Relaxed structures: Ag9In4 with Zn on 7 of 36 Ag sites and Sb on 3 of 16 In sites

The cell and atoms relaxed within their starting symmetry. The learned potential PET-MAD chose the sites of any additives.

The crystal (Ag29In13Sb3Zn7), relaxed in r2SCAN:
52
Lattice="9.9559 0.0637 0.0099 0.0641 9.9675 -0.0544 0.011 -0.0549 9.9557" pbc="T T T"
Ag 9.876 3.605 0.033
Ag 0.052 6.506 -0.012
Ag 3.444 0.122 0.092
Ag 6.489 9.985 0.146
In 2.789 3.248 0.364
In 7.091 6.667 0.37
Zn 9.038 9.1 0.913
Zn 0.903 0.99 0.966
Zn 5.16 2.058 1.334
Ag 4.864 5.011 1.338
Ag 4.733 7.959 1.546
Ag 1.753 8.347 1.618
Ag 8.231 1.793 1.699
Zn 8.654 4.861 2.033
Ag 1.655 5.321 2.005
In 3.32 0.345 2.948
In 6.871 9.561 2.91
In 9.637 7.228 3.144
In 0.496 2.884 3.174
Ag 6.716 6.558 3.237
Ag 3.449 3.248 3.263
Ag 9.909 0.133 3.507
Sb 6.525 3.473 3.456
In 3.817 6.158 3.729
Ag 2 8.307 4.568
Ag 4.993 8.505 4.748
Zn 7.978 1.385 4.841
Ag 1.487 4.956 4.932
Ag 8.607 5.215 4.949
Ag 5.021 1.382 5.058
Ag 2.053 1.531 5.247
Ag 8.054 8.352 5.283
In 3.745 3.697 6.206
In 6.27 6.335 6.231
Ag 9.958 0.043 6.501
In 9.64 2.992 6.51
Ag 6.69 3.424 6.495
Ag 3.391 6.566 6.587
In 0.466 7.031 6.705
Sb 3.111 9.436 7.105
Sb 6.842 0.47 7.277
Ag 1.567 4.672 7.942
Ag 8.46 5.252 7.908
Ag 1.586 1.752 8.248
Ag 8.314 8.179 8.288
Ag 4.634 2.053 8.396
Ag 5.053 4.992 8.458
Ag 5.318 7.951 8.464
Zn 8.978 1.006 9.03
Zn 0.977 9.005 8.977
In 7.069 3.27 9.527
In 2.94 6.666 9.55
